Relaxed surfaces of Hf3Ta2Ge3 (P63/mcm)

Miller indices refer to the conventional cell with roughly a = 7.9 Å, c = 5.4 Å. A slab's termination, or an adsorbate's site, needn't be the most stable one. Unless it was free, the lattice is the bulk crystal's, which may come from another functional.

A (10-10) slab (12 Ge, 12 Hf and 8 Ta atoms), relaxed in r2SCAN with the first 12 atoms held:
32
Lattice="5.3922 0 0 0 7.8533 0 0 0 26.8641" pbc="T T F"
Ge 1.348 2.394 11.646
Ge 4.044 5.46 11.646
Ta 0 0 12.034
Ta 2.696 0 12.034
Hf 4.044 2.923 12.563
Hf 1.348 4.93 12.563
Ge 4.044 0.86 14.301
Hf 1.348 1.919 14.301
Hf 4.044 5.934 14.301
Ge 1.348 6.993 14.301
Hf 4.044 2.923 16.04
Hf 1.348 4.93 16.04
Ge 1.348 3.073 7.446
Ge 4.044 4.781 7.446
Hf 4.044 2.038 7.617
Hf 1.348 5.816 7.617
Hf 1.348 0.985 9.19
Hf 4.044 6.868 9.19
Ta 0 3.927 9.782
Ta 2.696 3.927 9.782
Ge 4.044 1.535 10.186
Ge 1.348 6.318 10.186
Ta 0 0 16.598
Ta 2.696 0 16.598
Ge 1.348 2.381 16.888
Ge 4.044 5.473 16.888
Ta 0 3.927 18.648
Ta 2.696 3.927 18.648
Hf 1.348 1.076 19.195
Ge 4.044 1.635 19.189
Ge 1.348 6.219 19.189
Hf 4.044 6.777 19.195

A (10-10) slab (12 Ge, 12 Hf and 8 Ta atoms), relaxed in r2SCAN with the first 20 atoms held:
32
Lattice="5.3922 0 0 0 7.8533 0 0 0 26.8641" pbc="T T F"
Ge 1.348 3.073 6.196
Ge 4.044 4.781 6.196
Hf 4.044 2.038 6.367
Hf 1.348 5.816 6.367
Hf 1.348 0.985 7.94
Hf 4.044 6.868 7.94
Ta 0 3.927 8.532
Ta 2.696 3.927 8.532
Ge 4.044 1.535 8.936
Ge 1.348 6.318 8.936
Ge 1.348 2.394 10.396
Ge 4.044 5.46 10.396
Ta 0 0 10.784
Ta 2.696 0 10.784
Hf 4.044 2.923 11.313
Hf 1.348 4.93 11.313
Ge 4.044 0.86 13.051
Hf 1.348 1.919 13.051
Hf 4.044 5.934 13.051
Ge 1.348 6.993 13.051
Hf 4.044 2.808 14.947
Hf 1.348 5.045 14.947
Ta 0 0 15.361
Ta 2.696 0 15.361
Ge 1.348 2.417 15.65
Ge 4.044 5.436 15.65
Ta 0 3.927 17.479
Ta 2.696 3.927 17.479
Hf 1.348 1.083 17.944
Hf 4.044 6.771 17.944
Ge 4.044 1.632 18.016
Ge 1.348 6.221 18.016

A (10-10) slab with H added as an adsorbate (12 Ge, 1 H, 12 Hf and 8 Ta atoms), relaxed in r2SCAN with the first 20 atoms held:
33
Lattice="5.3922 0 0 0 7.8533 0 0 0 26.8641" pbc="T T F"
Ge 1.348 3.073 6.196
Ge 4.044 4.781 6.196
Hf 4.044 2.038 6.367
Hf 1.348 5.816 6.367
Hf 1.348 0.985 7.94
Hf 4.044 6.868 7.94
Ta 0 3.927 8.532
Ta 2.696 3.927 8.532
Ge 4.044 1.535 8.936
Ge 1.348 6.318 8.936
Ge 1.348 2.394 10.396
Ge 4.044 5.46 10.396
Ta 0 0 10.784
Ta 2.696 0 10.784
Hf 4.044 2.923 11.313
Hf 1.348 4.93 11.313
Ge 4.044 0.86 13.051
Hf 1.348 1.919 13.051
Hf 4.044 5.934 13.051
Ge 1.348 6.993 13.051
Hf 4.044 2.81 14.94
Hf 1.348 5.036 14.935
Ta 0.003 0.001 15.366
Ta 2.693 0 15.365
Ge 1.348 2.425 15.642
Ge 4.044 5.441 15.646
Ta 2.707 3.927 17.477
Ta 5.382 3.928 17.476
Hf 1.349 1.074 17.91
Ge 4.045 1.612 17.931
Ge 1.349 6.233 17.916
Hf 4.045 6.743 17.97
H 4.045 4.75 18.725
